Relaxed point defects in LaBiO3 (R3c)

Each is one defect in a periodic cell, named by the atoms that it adds and removes. Nearby atoms may have rearranged, and its site needn't be the most stable one. Unless it was free, the lattice is the bulk crystal's, which may come from another functional.

One interstitial Cl atom (Bi12ClLa12O36, charge -1), loosely relaxed in r2SCAN:
61
Lattice="-3.1715 1.8311 -9.8322 -6.343 -7.3243 -4.9161 -9.5145 5.4932 0" pbc="T T T"
Bi -12.726 -3.612 -14.082
O -17.119 -0.297 -13.418
O -10.328 -3.981 -13.061
O -13.404 -1.588 -12.953
La -15.648 -1.852 -12.33
La -9.766 -1.942 -11.967
O -7.699 -3.643 -11.888
Bi -9.185 -5.255 -11.607
Bi -12.626 0.176 -11.381
O -11.754 2.221 -10.621
O -14.418 3.645 -10.576
O -14.884 -0.238 -10.395
O -8.69 -0.539 -10.287
O -11.282 -1.735 -10.153
La -6.477 -3.543 -9.862
La -9.478 1.803 -9.918
La -12.699 -3.645 -9.782
O -9.127 -3.694 -9.735
Bi -12.789 3.816 -9.159
Bi -15.736 -1.675 -8.966
Bi -9.599 -1.754 -8.667
O -4.056 0.352 -8.324
O -7.793 1.843 -8.154
O -10.399 0.503 -8.072
O -7.143 -2.082 -7.981
O -14.106 1.972 -7.972
O -10.224 3.397 -8.01
O -7.055 -5.015 -7.942
O -11.163 -3.582 -7.886
O -13.601 -2.104 -7.922
La -9.453 -5.215 -7.68
La -6.278 0.132 -7.53
La -12.673 0.122 -7.41
Bi -9.549 1.888 -6.573
Bi -12.754 -3.591 -6.46
Bi -6.241 -3.502 -6.526
O -5.244 -1.21 -5.812
O -11.726 1.751 -5.825
O -8.756 -3.959 -5.71
O -11.68 -1.48 -5.67
O -11.013 5.759 -5.673
O -7.934 -0.086 -5.562
O -14.314 -0.045 -5.641
O -5.508 1.594 -5.586
O -8.634 4.103 -5.484
La -12.441 3.944 -5.422
La -15.844 -1.793 -5.137
La -9.427 -1.817 -4.914
Bi -6.18 0.038 -4.219
Bi -12.805 -0.245 -4.035
Cl -4.45 -3.086 -3.683
O -3.756 -0.116 -3.389
O -11.028 3.65 -3.295
O -10.316 -0.399 -3.108
O -7.231 2.245 -3.118
O -7.751 -1.91 -3.001
La -9.514 1.843 -2.664
Bi -3.023 -1.446 -1.834
O -2.224 0.383 -0.943
O -8.895 3.356 -0.925
O -4.874 1.753 -0.762

One interstitial Cl atom (Bi12ClLa12O36, charge +1), loosely relaxed in r2SCAN:
61
Lattice="-3.1715 1.8311 -9.8322 -6.343 -7.3243 -4.9161 -9.5145 5.4932 0" pbc="T T T"
Bi -12.587 -3.61 -14.013
O -13.539 -1.484 -13.076
O -10.25 -4.067 -12.928
O -17.14 0 -12.805
La -9.449 -1.866 -12.492
Bi -12.629 -0.148 -11.57
Bi -9.363 -5.434 -11.402
O -8.479 -3.206 -10.654
O -8.833 -0.277 -10.678
O -11.307 -1.929 -10.605
O -14.423 3.447 -10.597
O -14.871 -0.704 -10.508
O -11.773 2.173 -10.495
O -11.976 5.054 -10.44
La -15.753 1.417 -10.302
La -9.477 1.855 -9.862
La -12.692 7.226 -9.801
Bi -9.558 -1.755 -9.19
Cl -6.384 -1.658 -8.957
Bi -12.699 3.529 -9.042
O -14.187 1.499 -8.3
O -7.287 -4.963 -8.24
O -10.355 0.291 -8.125
O -13.57 -2.287 -7.952
O -10.453 3.282 -8.018
O -11.015 -3.577 -7.904
O -7.881 1.933 -7.885
O -3.951 0.403 -7.841
O -7.55 -1.639 -7.647
La -12.654 -0.124 -7.582
La -9.529 -5.422 -7.498
La -9.473 5.379 -7.441
La -6.257 0.387 -7.058
Bi -6.197 -3.92 -6.693
Bi -9.625 1.81 -6.524
Bi -12.658 -3.664 -6.447
O -12.07 1.504 -5.787
O -11.746 -1.373 -5.65
O -14.548 -0.081 -5.729
O -8.573 -4.006 -5.619
O -11.148 5.433 -5.594
O -5.522 -1.348 -5.441
O -8.742 3.805 -5.443
O -8.021 0.231 -5.24
O -5.374 1.547 -5.213
La -9.403 -1.784 -5.084
La -3.236 -1.773 -5.123
La -6.391 3.639 -4.84
Bi -12.613 0.042 -4.223
Bi -9.578 5.291 -4.051
Bi -6.291 -0.041 -3.842
O -4.058 -3.189 -3.266
O -7.842 -1.938 -3.236
O -10.465 -0.375 -3.162
O -3.835 -0.292 -3.193
O -10.956 3.485 -3.25
O -7.145 2.181 -2.924
La -9.45 1.727 -2.552
Bi -3.13 -1.823 -1.796
O -2.172 0.424 -0.748
O -4.795 1.794 -0.665

One interstitial Cl atom (Bi12ClLa12O36, charge +3), loosely relaxed in r2SCAN:
61
Lattice="-3.1715 1.8311 -9.8322 -6.343 -7.3243 -4.9161 -9.5145 5.4932 0" pbc="T T T"
Bi -12.573 -3.566 -13.956
O -10.66 -3.882 -13.001
O -13.397 -1.733 -13.022
O -17.207 0.063 -12.904
La -9.473 -1.815 -12.529
Bi -12.619 -0.143 -11.566
Bi -9.349 -5.509 -11.348
O -8.552 -3.172 -10.686
O -8.873 -0.236 -10.704
O -11.37 -1.869 -10.566
O -14.909 -0.689 -10.582
O -11.817 2.179 -10.56
O -14.465 3.409 -10.609
O -12.093 5.088 -10.517
La -15.797 1.442 -10.3
La -9.578 1.9 -9.958
La -3.223 1.74 -9.803
Bi -9.598 -1.762 -9.234
Bi -12.794 3.549 -9.119
Cl -6.495 -1.631 -8.855
O -14.173 1.482 -8.323
O -7.345 -4.906 -8.223
O -10.304 0.411 -8.185
O -13.614 -2.258 -8.062
O -10.415 3.294 -8.046
O -11.041 -3.577 -7.939
O -3.946 0.433 -7.85
La -12.628 -0.142 -7.66
O -7.644 -1.496 -7.587
O -7.243 2.582 -7.609
La -9.581 -5.397 -7.457
La -9.462 5.373 -7.468
La -6.223 0.451 -7.039
Bi -6.16 -3.932 -6.712
Bi -12.707 -3.6 -6.551
Bi -9.796 1.868 -6.504
O -14.532 -0.088 -5.787
O -11.888 1.566 -5.795
O -11.716 -1.355 -5.738
O -11.257 5.596 -5.605
O -8.56 -4.015 -5.537
O -5.518 -1.314 -5.43
O -8.934 3.848 -5.415
O -7.996 0.304 -5.232
O -5.271 1.542 -5.178
La -9.315 -1.716 -5.138
La -3.264 -1.725 -5.063
La -6.474 3.596 -5.01
Bi -12.583 -0.027 -4.245
Bi -9.606 5.352 -4.024
Bi -6.285 0.004 -3.842
O -4.045 -3.201 -3.268
O -7.853 -1.889 -3.237
O -10.492 -0.458 -3.238
O -10.978 3.564 -3.216
O -3.854 -0.277 -3.126
O -7.184 2.209 -2.988
La -9.485 1.753 -2.627
Bi -3.178 -1.849 -1.76
O -2.314 0.416 -0.573
O -4.796 1.85 -0.509

One interstitial Cl atom (Bi12ClLa12O36, charge +5), loosely relaxed in r2SCAN:
61
Lattice="-3.1715 1.8311 -9.8322 -6.343 -7.3243 -4.9161 -9.5145 5.4932 0" pbc="T T T"
Bi -12.572 -3.568 -13.783
O -10.581 -3.928 -13.185
O -13.44 -1.796 -13.079
O -17.272 0.103 -12.882
La -9.32 -1.897 -12.573
La -15.76 -1.739 -12.266
Bi -12.208 -0.344 -11.484
O -10.026 -0.204 -10.908
O -11.482 -2.332 -10.725
O -8.614 -3.068 -10.557
O -14.351 3.848 -10.64
O -11.897 2.228 -10.527
O -11.765 5.222 -10.522
O -15.071 -0.31 -10.413
La -15.853 1.845 -10.011
La -9.665 1.893 -9.895
Cl -7.448 -0.126 -9.677
Bi -9.879 -1.958 -9.201
Bi -12.634 3.835 -9.081
Bi -15.804 -1.828 -8.946
O -7.344 -4.847 -8.116
O -10.95 -3.713 -8.119
O -13.564 -2.148 -8.009
O -10.466 0.574 -8.03
O -14.433 2.127 -7.986
O -10.341 3.434 -7.995
O -3.952 0.32 -7.881
La -12.8 0.163 -7.532
O -6.985 2.384 -7.457
O -7.72 -2.04 -7.214
La -6.28 0 -7.103
Bi -6.512 -3.632 -6.568
Bi -12.661 -3.527 -6.627
Bi -9.811 1.973 -6.471
Bi -3.049 1.695 -6.449
O -11.899 -1.29 -5.786
O -11.887 1.621 -5.719
O -8.473 -4.237 -5.575
O -14.785 0.414 -5.645
O -11.323 5.578 -5.577
O -8.742 4.092 -5.49
O -5.658 -1.97 -5.288
La -9.367 -1.762 -5.257
O -7.924 0.239 -5.249
O -5.161 0.995 -5.204
La -3.273 -1.755 -5.089
La -6.481 3.232 -5.092
La -15.687 -1.762 -4.941
Bi -12.416 0.032 -4.118
Bi -6.355 -0.196 -3.803
O -7.917 -2.158 -3.484
O -10.414 -0.318 -3.435
O -10.765 3.445 -3.428
O -3.835 -0.555 -3.066
O -7.018 2.06 -2.974
O -3.752 -3.339 -2.913
La -9.318 1.648 -2.636
La -3.193 1.735 -2.576
Bi -2.639 -1.866 -1.867
O -1.902 -0.088 -1.069
O -4.493 1.541 -0.506

One interstitial Cl atom (Bi12ClLa12O36, atomic moments summing to 0.9 μB), loosely relaxed in r2SCAN:
61
Lattice="-3.1715 1.8311 -9.8322 -6.343 -7.3243 -4.9161 -9.5145 5.4932 0" pbc="T T T"
Bi -12.715 -3.623 -14.092
O -17.138 -0.29 -13.401
O -10.298 -3.983 -13.108
O -13.399 -1.593 -12.926
La -15.659 -1.88 -12.338
La -9.808 -1.939 -11.983
O -7.691 -3.637 -11.861
Bi -9.256 -5.358 -11.693
Bi -12.667 0.153 -11.371
O -11.79 2.235 -10.588
O -14.404 3.682 -10.549
O -14.895 -0.256 -10.393
O -8.72 -0.481 -10.325
O -11.317 -1.69 -10.156
O -9.11 -3.578 -9.928
La -9.5 1.816 -9.91
La -12.694 -3.632 -9.786
La -6.4 -3.546 -9.842
Bi -12.755 3.816 -9.145
Bi -15.753 -1.695 -8.977
Bi -9.578 -1.705 -8.704
O -4.019 0.426 -8.304
O -7.799 1.843 -8.141
O -7.066 -4.987 -7.954
O -7.124 -2.075 -7.998
O -10.39 0.473 -8.044
O -14.084 1.967 -7.953
O -10.262 3.362 -7.979
O -11.122 -3.553 -7.903
O -13.611 -2.119 -7.897
La -9.44 -5.212 -7.677
La -6.271 0.138 -7.543
La -12.673 0.106 -7.403
Bi -9.519 1.854 -6.551
Bi -6.242 -3.475 -6.52
O -5.222 -1.213 -5.835
O -8.759 -3.95 -5.706
O -11.714 1.653 -5.719
O -11.023 5.707 -5.694
O -11.713 -1.43 -5.569
O -7.924 -0.085 -5.576
O -14.292 -0.037 -5.625
O -5.482 1.6 -5.6
O -8.631 4.09 -5.475
La -12.416 3.883 -5.406
La -15.825 -1.785 -5.202
La -9.414 -1.816 -4.897
Bi -6.147 0.028 -4.234
Bi -12.786 -0.259 -4.041
Cl -4.477 -3.078 -3.658
O -3.747 -0.105 -3.401
O -11.03 3.646 -3.269
O -10.424 -0.389 -3.086
O -7.21 2.234 -3.103
O -7.796 -1.877 -3.015
La -9.539 1.836 -2.651
Bi -3.047 -1.43 -1.829
Bi -6.424 3.667 -1.566
O -2.22 0.404 -0.957
O -8.849 3.342 -0.914
O -4.864 1.738 -0.778

One interstitial Cl atom (Bi12ClLa12O36, charge +2, atomic moments summing to 0.9 μB), loosely relaxed in r2SCAN:
61
Lattice="-3.1715 1.8311 -9.8322 -6.343 -7.3243 -4.9161 -9.5145 5.4932 0" pbc="T T T"
Bi -12.575 -3.604 -14.028
O -13.544 -1.471 -13.093
O -10.237 -4.06 -12.908
O -17.127 0.019 -12.769
La -9.467 -1.853 -12.48
Bi -12.646 -0.122 -11.591
Bi -9.383 -5.472 -11.397
O -11.327 -1.89 -10.57
O -8.853 -0.286 -10.645
O -8.574 -3.203 -10.497
O -14.879 -0.733 -10.515
O -11.765 2.181 -10.498
O -14.437 3.46 -10.538
O -11.923 5.057 -10.422
La -15.753 1.382 -10.285
La -9.458 1.879 -9.874
La -12.681 7.239 -9.798
Bi -9.612 -1.727 -9.171
Cl -6.424 -1.674 -8.984
Bi -12.685 3.521 -9.026
O -14.175 1.49 -8.326
O -7.259 -5.025 -8.244
O -10.327 0.168 -8.123
O -13.576 -2.292 -7.953
O -10.439 3.235 -8.034
O -10.917 -3.437 -7.919
O -7.875 1.931 -7.903
O -7.71 -1.608 -7.751
O -3.958 0.403 -7.849
La -12.669 -0.138 -7.571
La -9.51 -5.412 -7.514
La -9.481 5.373 -7.456
La -6.274 0.371 -7.082
Bi -6.188 -3.937 -6.705
Bi -9.59 1.819 -6.501
Bi -12.643 -3.63 -6.443
O -12.044 1.496 -5.779
O -14.563 -0.062 -5.746
O -8.549 -4.008 -5.631
O -11.762 -1.386 -5.631
O -11.158 5.394 -5.606
O -5.546 -1.356 -5.47
O -8.752 3.76 -5.45
O -8.017 0.244 -5.254
O -5.366 1.555 -5.238
La -9.398 -1.791 -5.112
La -3.251 -1.798 -5.114
La -6.399 3.639 -4.858
Bi -12.577 0.047 -4.196
Bi -9.598 5.279 -4.054
Bi -6.279 -0.041 -3.861
O -4.074 -3.195 -3.235
O -7.844 -1.933 -3.242
O -10.46 -0.335 -3.163
O -3.834 -0.289 -3.199
O -10.959 3.469 -3.223
O -7.081 2.206 -2.942
La -9.411 1.751 -2.535
Bi -3.126 -1.806 -1.787
O -2.16 0.427 -0.76
O -4.779 1.809 -0.694

One interstitial Cl atom (Bi12ClLa12O36, charge +4, atomic moments summing to 0.9 μB), loosely relaxed in r2SCAN:
61
Lattice="-3.1715 1.8311 -9.8322 -6.343 -7.3243 -4.9161 -9.5145 5.4932 0" pbc="T T T"
Bi -12.568 -3.562 -13.969
O -10.664 -3.875 -12.997
O -13.398 -1.739 -13.023
O -17.2 0.075 -12.899
La -9.501 -1.814 -12.49
Bi -12.64 -0.114 -11.576
Bi -9.373 -5.544 -11.357
O -8.872 -0.253 -10.653
O -14.935 -0.707 -10.59
O -11.813 2.175 -10.566
O -14.477 3.422 -10.557
O -8.639 -3.189 -10.513
O -11.378 -1.832 -10.525
O -12.039 5.08 -10.507
La -15.809 1.413 -10.273
La -9.561 1.913 -9.983
La -12.718 7.247 -9.813
Bi -9.653 -1.724 -9.186
Bi -12.778 3.543 -9.105
Cl -6.507 -1.652 -8.909
O -14.18 1.494 -8.327
O -7.308 -4.978 -8.202
O -10.286 0.284 -8.19
O -13.63 -2.247 -8.057
O -10.379 3.236 -8.082
O -10.945 -3.423 -7.943
O -3.956 0.432 -7.873
O -7.764 -1.508 -7.707
La -12.651 -0.135 -7.643
O -7.227 2.595 -7.61
La -9.563 -5.385 -7.475
La -9.473 5.368 -7.488
La -6.243 0.447 -7.077
Bi -6.161 -3.93 -6.702
Bi -12.696 -3.559 -6.554
Bi -9.751 1.866 -6.497
O -14.517 -0.055 -5.778
O -11.841 1.562 -5.785
O -11.735 -1.362 -5.708
O -11.281 5.557 -5.626
O -8.555 -4.011 -5.549
O -5.535 -1.307 -5.47
O -8.955 3.797 -5.428
O -7.988 0.303 -5.258
O -5.261 1.559 -5.204
La -3.277 -1.758 -5.062
La -9.327 -1.729 -5.139
La -6.485 3.619 -5.036
Bi -12.569 -0.011 -4.222
Bi -9.626 5.338 -4.039
Bi -6.268 0.003 -3.85
O -4.076 -3.201 -3.238
O -7.85 -1.89 -3.228
O -10.471 -0.438 -3.23
O -10.98 3.544 -3.204
O -3.853 -0.272 -3.134
O -7.123 2.239 -3.02
La -9.455 1.77 -2.611
Bi -3.168 -1.836 -1.755
O -2.297 0.435 -0.589
O -4.782 1.857 -0.536

One interstitial Ni atom (Bi12La12NiO36, charge +2), loosely relaxed in r2SCAN:
61
Lattice="-3.1715 1.8311 -9.8322 -6.343 -7.3243 -4.9161 -9.5145 5.4932 0" pbc="T T T"
Bi -12.773 -3.564 -13.98
O -13.6 -1.378 -12.952
O -17.25 0.097 -13.04
O -10.286 -3.867 -12.925
La -15.862 -1.772 -12.324
La -9.498 -1.732 -12.204
Bi -9.529 -5.381 -11.502
Bi -12.747 0.084 -11.465
Bi -6.337 -0.056 -11.357
O -11.744 2.221 -10.568
O -11.776 5.113 -10.578
O -15.028 -0.331 -10.466
O -14.348 3.659 -10.51
O -8.667 -3.269 -10.347
O -11.176 -1.767 -10.298
O -8.602 -0.392 -10.334
La -12.682 -3.656 -9.932
La -15.831 1.843 -9.879
La -9.488 1.779 -9.943
La -12.799 7.149 -9.921
Bi -12.567 3.6 -9.077
Bi -15.821 -1.823 -9.01
Bi -9.558 -1.86 -8.903
O -13.947 1.664 -8.432
O -11.026 -3.682 -8.114
O -13.533 -2.29 -8.097
O -10.405 0.424 -8.059
O -10.251 3.365 -8.121
O -7.321 -5.104 -7.994
O -4.046 0.469 -8.024
O -7.829 1.861 -7.942
O -6.504 -2.356 -7.76
La -12.684 -0.086 -7.607
La -6.29 0.028 -7.381
Ni -4.812 -2.761 -6.983
Bi -9.533 1.913 -6.639
Bi -6.771 -4.126 -6.215
O -12.78 1.954 -6.14
O -14.562 -0.275 -5.761
O -8.966 -3.856 -5.685
O -5.273 -1.454 -5.643
O -11.826 -1.215 -5.627
O -8.008 0.014 -5.568
O -5.435 1.487 -5.555
O -8.662 4.026 -5.581
O -11.175 5.582 -5.552
La -9.605 -1.673 -4.928
La -3.099 -1.656 -4.802
Bi -12.996 -0.033 -4.223
Bi -6.383 0.045 -4.066
O -7.832 -1.791 -3.071
O -10.449 -0.305 -3.057
O -7.147 2.111 -3.127
O -10.954 3.688 -3.011
O -4.013 -3.29 -2.929
O -4.121 -0.384 -2.944
La -3.338 1.787 -2.605
La -9.54 1.843 -2.535
Bi -6.378 3.622 -1.683
O -2.225 0.644 -0.696
O -4.903 1.765 -0.691

One interstitial Ni atom (Bi12La12NiO36, charge +4), loosely relaxed in r2SCAN:
61
Lattice="-3.1715 1.8311 -9.8322 -6.343 -7.3243 -4.9161 -9.5145 5.4932 0" pbc="T T T"
La -18.882 -0.025 -14.667
Bi -12.721 -3.628 -13.886
O -10.297 -4.109 -12.888
O -13.487 -1.639 -12.923
O -17.227 -0.048 -12.862
La -9.639 -1.877 -12.517
Bi -9.401 -5.516 -11.385
Bi -12.65 -0.134 -11.437
O -14.904 3.461 -10.952
Ni -7.196 -1.411 -10.762
O -8.263 -3.003 -10.713
O -8.783 -0.412 -10.593
O -11.156 -1.949 -10.511
O -14.91 -0.596 -10.522
O -12.082 5.044 -10.463
O -11.93 2.16 -10.447
La -15.663 1.535 -9.891
La -9.54 1.823 -9.904
Bi -9.558 -1.753 -8.996
O -7.053 -1.537 -8.922
Bi -12.573 3.592 -8.904
O -10.372 0.216 -8.085
O -10.514 3.266 -8.102
O -7.278 -4.924 -8.032
O -14.142 1.718 -7.981
O -7.899 1.808 -8.037
O -11.116 -3.576 -7.92
O -13.633 -2.216 -7.919
O -3.88 0.354 -7.817
La -9.544 -5.255 -7.425
La -6.245 0.094 -7.411
La -9.498 5.412 -7.439
La -12.675 -0.081 -7.322
Bi -6.226 -3.809 -6.467
Bi -9.475 1.726 -6.52
O -11.191 5.379 -5.656
O -5.479 -1.444 -5.583
O -8.049 -0.007 -5.553
O -8.669 -4.03 -5.491
O -14.542 0.128 -5.52
O -11.882 1.45 -5.487
O -5.502 1.512 -5.485
O -8.707 3.858 -5.514
O -11.936 -1.443 -5.426
La -12.697 3.66 -5.077
La -9.559 -1.855 -4.941
La -6.366 3.629 -4.915
Bi -6.341 -0.011 -4.095
Bi -9.506 5.352 -4.103
Bi -12.594 0.019 -3.927
O -3.763 -0.139 -3.26
O -7.892 -1.861 -3.151
O -10.915 3.616 -3.202
O -10.45 -0.481 -3.084
O -7.269 2.151 -3.039
O -4.157 -3.058 -2.879
La -9.561 1.705 -2.487
Bi -2.851 -1.335 -1.81
Bi -6.459 3.612 -1.599
O -2.088 0.375 -0.792
O -4.832 1.731 -0.628

One interstitial Ni atom (Bi12La12NiO36), loosely relaxed in r2SCAN:
61
Lattice="-3.1715 1.8311 -9.8322 -6.343 -7.3243 -4.9161 -9.5145 5.4932 0" pbc="T T T"
O -10.31 -3.938 -12.966
O -17.391 -0.099 -12.999
O -13.617 -1.414 -12.93
La -15.893 -1.802 -12.326
La -9.548 -1.789 -12.282
Bi -12.718 -0.004 -11.482
Bi -6.346 -0.03 -11.465
O -11.748 2.268 -10.578
O -8.67 -3.31 -10.459
O -11.257 -1.8 -10.536
O -15.098 -0.307 -10.469
O -14.38 3.625 -10.543
O -8.693 -0.367 -10.439
La -12.662 -3.602 -9.955
La -9.523 1.799 -9.898
La -6.35 -3.608 -9.777
Bi -12.628 3.669 -9.11
Bi -6.406 3.667 -9.051
Bi -9.456 -1.868 -8.972
Bi -15.819 -1.818 -9.021
O -13.896 1.737 -8.309
O -11.024 -3.79 -8.118
O -13.46 -2.187 -8.067
O -7.297 -2.09 -8.109
O -4.122 0.474 -8.134
O -7.836 1.86 -8.055
O -10.358 0.406 -7.983
O -10.347 3.332 -8.028
O -7.175 -5.091 -7.877
La -6.395 0.027 -7.52
La -12.633 -0.025 -7.417
Ni -4.894 -2.499 -7.08
Bi -9.509 1.864 -6.567
Bi -3.22 1.852 -6.632
Bi -6.557 -4.016 -6.156
O -5.289 -1.271 -5.717
O -8.901 -3.951 -5.642
O -14.439 -0.072 -5.641
O -8.051 -0.018 -5.596
O -5.594 1.549 -5.647
O -8.635 4.089 -5.56
O -11.87 -1.479 -5.537
O -11.82 1.425 -5.495
O -11.198 5.478 -5.522
La -9.57 -1.774 -4.972
La -12.617 3.663 -4.913
Bi -6.364 0.104 -4.181
Bi -12.683 -0.018 -4.068
O -7.232 2.164 -3.2
O -4.054 -3.277 -3.066
O -7.878 -1.856 -3.144
O -4.008 -0.364 -3.085
O -10.423 -0.328 -3.141
O -10.977 3.647 -3.066
La -9.538 1.826 -2.584
La -3.236 1.786 -2.569
Bi -6.371 3.62 -1.712
O -8.667 3.353 -0.822
O -2.282 0.474 -0.671
O -4.887 1.721 -0.699
La -9.543 5.423 -0.108

One interstitial Ni atom (Bi12La12NiO36, charge -2), loosely relaxed in r2SCAN:
61
Lattice="-3.1715 1.8311 -9.8322 -6.343 -7.3243 -4.9161 -9.5145 5.4932 0" pbc="T T T"
O -10.323 -4.025 -12.998
O -13.622 -1.428 -12.995
O -17.322 -0.053 -12.884
La -9.518 -1.823 -12.492
Bi -9.462 -5.392 -11.46
Bi -12.628 0.015 -11.516
Bi -6.374 0.005 -11.443
O -8.64 -3.222 -10.726
O -11.252 -1.9 -10.683
O -8.903 -0.26 -10.637
O -15.115 -0.283 -10.541
O -11.8 2.114 -10.523
O -14.289 3.743 -10.404
La -12.684 -3.585 -9.907
La -6.371 -3.523 -9.918
La -9.63 1.855 -9.817
Bi -9.428 -1.799 -9.159
Bi -15.89 -1.68 -9.034
Bi -6.433 3.596 -8.993
Bi -12.778 3.807 -8.76
O -7.252 -1.729 -8.609
O -7.703 -4.829 -8.414
O -11.021 -3.752 -8.139
O -3.966 0.4 -8.075
O -14.343 1.401 -8.094
O -13.428 -2.106 -8.035
O -7.835 1.858 -8.004
O -10.318 0.362 -7.921
O -10.358 3.277 -7.836
La -6.307 0.066 -7.551
La -9.514 5.493 -7.404
La -12.619 0.001 -7.297
Ni -5.027 -2.607 -7.016
Bi -12.722 -3.626 -6.575
Bi -9.467 1.803 -6.467
Bi -6.668 -4.486 -6.434
O -5.215 -1.217 -5.74
O -7.969 -0.133 -5.688
O -8.855 -4.099 -5.615
O -5.586 1.583 -5.598
O -11.763 -1.471 -5.498
O -8.664 4.145 -5.479
O -11.229 5.483 -5.538
O -14.195 -0.089 -5.367
O -11.728 1.433 -5.442
La -9.486 -1.87 -5.021
La -12.599 3.634 -4.918
Bi -6.355 0.056 -4.216
Bi -12.556 -0.006 -3.962
O -7.846 -1.912 -3.228
O -10.179 -0.295 -3.177
O -4.006 -3.319 -3.113
O -4.047 -0.405 -3.102
O -7.204 2.17 -3.13
O -10.982 3.697 -3.003
La -3.394 1.782 -2.545
La -9.466 1.873 -2.387
O -8.525 3.507 -0.855
O -2.417 0.261 -0.554
O -4.958 1.758 -0.598
La -9.476 5.46 -0.055

One interstitial Ni atom (Bi12La12NiO36, charge -4), loosely relaxed in r2SCAN:
61
Lattice="-3.1715 1.8311 -9.8322 -6.343 -7.3243 -4.9161 -9.5145 5.4932 0" pbc="T T T"
Bi -12.793 -3.585 -14.066
O -13.701 -1.524 -13.083
O -10.364 -3.902 -12.89
O -17.475 -0.094 -12.865
La -9.457 -1.818 -12.3
La -15.9 -1.774 -12.233
Bi -12.54 0.03 -11.615
Bi -9.598 -5.414 -11.46
Bi -6.277 0.027 -11.425
O -11.268 1.832 -11.322
O -14.459 3.459 -10.687
O -8.554 -3.417 -10.504
O -11.168 -1.837 -10.498
O -8.647 -0.358 -10.446
O -15.049 -0.311 -10.322
La -12.707 -3.641 -9.875
La -9.484 1.829 -9.837
La -15.793 1.821 -9.681
Ni -4.501 -0.8 -9.385
O -10.133 4.207 -9.198
Bi -9.564 -1.942 -8.96
Bi -15.84 -1.823 -8.877
O -10.869 -3.744 -8.273
Bi -11.986 3.305 -8.266
O -13.362 -2.122 -8.112
O -4.372 0.604 -8.127
O -7.246 -2.244 -7.866
O -7.979 1.883 -7.893
O -7.153 -5.133 -7.841
O -14.219 1.779 -7.732
O -10.314 -0.047 -7.617
La -12.725 -0.048 -7.287
La -6.523 0.013 -7.335
Bi -6.39 -3.624 -6.357
Bi -9.719 1.843 -6.4
O -8.92 -3.976 -5.709
O -5.464 -1.436 -5.53
O -8.041 -0.19 -5.461
O -5.664 1.449 -5.502
O -8.713 4.097 -5.519
O -12.061 -1.52 -5.42
O -14.429 0.01 -5.396
O -11.934 1.399 -5.407
O -11.259 5.666 -5.298
La -9.693 -1.812 -5.104
La -3.193 -1.771 -4.93
Bi -6.416 -0.013 -4.008
Bi -12.757 0.025 -3.932
O -7.914 -2.187 -3.341
O -10.346 -0.393 -3.222
O -4.003 -0.345 -3.167
O -7.216 2.243 -3.204
O -11.02 3.571 -3.163
O -4.079 -3.285 -3.148
La -3.159 1.792 -2.674
La -9.478 1.797 -2.427
Bi -6.525 3.583 -1.524
O -8.658 3.745 -1.241
O -4.794 1.576 -0.871
O -2.262 0.433 -0.79
La -0.066 0.028 -0.061

One interstitial Ni atom (Bi12La12NiO36, charge -3, atomic moments summing to 0.8 μB), loosely relaxed in r2SCAN:
61
Lattice="-3.1715 1.8311 -9.8322 -6.343 -7.3243 -4.9161 -9.5145 5.4932 0" pbc="T T T"
O -13.556 -1.37 -12.956
O -17.307 -0.049 -12.864
O -10.367 -4.075 -12.794
La -9.577 -1.842 -12.41
Bi -12.682 0.061 -11.473
Bi -6.396 -0.055 -11.432
Bi -9.391 -5.424 -11.331
O -8.668 -3.227 -10.613
O -11.288 -1.787 -10.587
O -15.089 -0.322 -10.576
O -8.814 -0.286 -10.566
O -11.754 2.259 -10.591
O -14.382 3.626 -10.511
La -12.663 -3.562 -9.915
La -9.577 1.857 -9.901
La -3.216 1.806 -9.779
La -6.428 -3.623 -9.639
O -7.95 -5.431 -9.065
Bi -16.027 -1.691 -9.14
Bi -9.459 -1.745 -9.072
Bi -12.73 3.714 -8.99
Bi -6.434 3.681 -8.99
O -7.299 -1.777 -8.411
O -13.937 1.706 -8.265
O -11.02 -3.802 -8.063
O -4.008 0.356 -8.107
O -13.371 -2.134 -8.045
O -10.323 0.39 -8.007
O -7.811 1.896 -8.021
O -10.33 3.293 -8.049
La -6.272 0.116 -7.51
La -9.475 5.471 -7.508
La -12.614 -0.01 -7.35
Ni -5.033 -2.581 -6.991
Bi -12.679 -3.629 -6.595
Bi -9.454 1.921 -6.541
Bi -6.587 -4.307 -5.919
O -5.276 -1.187 -5.727
O -8.558 4.051 -5.686
O -11.144 5.153 -5.747
O -8.988 -3.959 -5.646
O -7.976 0.042 -5.619
O -5.526 1.604 -5.553
O -11.702 -1.498 -5.498
O -14.167 -0.245 -5.509
O -11.789 1.424 -5.46
La -9.422 -1.764 -4.979
La -12.692 3.583 -4.901
Bi -6.324 0.127 -4.158
Bi -12.575 -0.055 -4.004
O -10.248 -0.266 -3.168
O -4.055 -3.324 -3.065
O -7.843 -1.81 -3.117
O -7.236 2.213 -3.141
O -4.056 -0.375 -3.045
O -11.037 3.682 -3.033
La -3.209 1.793 -2.49
La -9.513 1.905 -2.494
O -8.67 3.401 -0.733
O -4.967 1.808 -0.551
O -2.423 0.327 -0.519
